Computed properties of Co6ZnGaSi4 (P6/mmm)

Co6ZnGaSi4 was modelled from Co3GaGe2 (P6/mmm; itself a constructed crystal) by replacing 50% of the Ga by Zn in an ordered pattern, then replacing Ge by Si.

Structure relaxed by PBEsol in a DFT program. Relaxed separately: the hybrid HSE06, the machine-learned potential PET-OMat-S and r2SCAN.

Computing times, on virtual CPUs of a shared AMD EPYC server
Method | k-points | One run
PBEsol | 7×7×4 | 68 s on 1 CPU
r2SCAN | 7×7×4 | 80 s on 1 CPU
HSE06 | 7×7×4 | 84 s on 12 CPUs
HSE12s | 7×7×4 | 2.4 min on 12 CPUs
PET-OMat-S | n/a | under 1 s on 1 CPU
PBEsol+DMFT (w2dynamics) | 8×8×4 | not given
One run is the wall time to compute the 12-atom cell from scratch, at fixed geometry with those k-points, plus any analysis of its bands, orbitals and charges, which differs between methods. DMFT's k-points and times are for primitive cells, which can have fewer atoms, and one run covers its bands and all the iterations of its loop.

HSE06 tends to make a metal's bands too wide and its moments too large, so a GGA is often nearer to measurement. The density of states is a broadened average over interpolated bands, and can be 20% or more from the value at the Fermi level itself. Bulk Co6ZnGaSi4 was computed with parallel spins. At its relaxed geometry under PBEsol, the lower of two antiparallel starts ends within 15 meV per magnetic atom, so the true order is left open. A review of the runs doubts the formation energy from HSE06, as the reference from which the result counts may be unsound.

The crystal is hexagonal, P6/mmm (No. 191), with a = 4.900 Å, c = 7.258 Å. Its sites are Co 3f (0, 1/2, 0), 3g (0, 1/2, 1/2); Zn 1a (0, 0, 0); Ga 1b (0, 0, 1/2); Si 4h (1/3, 2/3, 0.250).

Formation energy (eV/atom): PBEsol gives −0.433, PET-OMat-S gives −0.380
Spin moment per atom (μB): PBEsol gives 0.07, HSE06 gives 0.26, r2SCAN gives 0.24
Volume per atom (Å³): PBEsol gives 12.58, PET-OMat-S gives 12.99
Bulk modulus (GPa): PBEsol gives 188, PET-OMat-S gives 165
Density of states within 0.4 eV of E_F (states/eV per atom): PBEsol gives 0.80, HSE06 gives 0.25, r2SCAN gives 0.57
Shear modulus (GPa): PBEsol gives 106, PET-OMat-S gives 103
Debye temperature from elasticity (K): PBEsol gives 569, PET-OMat-S gives 564

It has no band gap in PBEsol, and the states at the Fermi level are mainly Co d. It has none in HSE06 or HSE12s either. The hybrid HSE12s in a DFT program disagrees on the spin moment per atom, giving 0.84 μB. Dynamical mean-field theory (PBEsol+DMFT in w2dynamics; U = 7.3 eV and J = 0.88 eV on Co d) describes the paramagnet at 600 K. Such results depend on U and J. The paramagnet is a Fermi liquid. It has a mass enhancement of 1.5 and no large unscreened d moment.

At 0 K, PBEsol finds no imaginary vibration at the zone centre.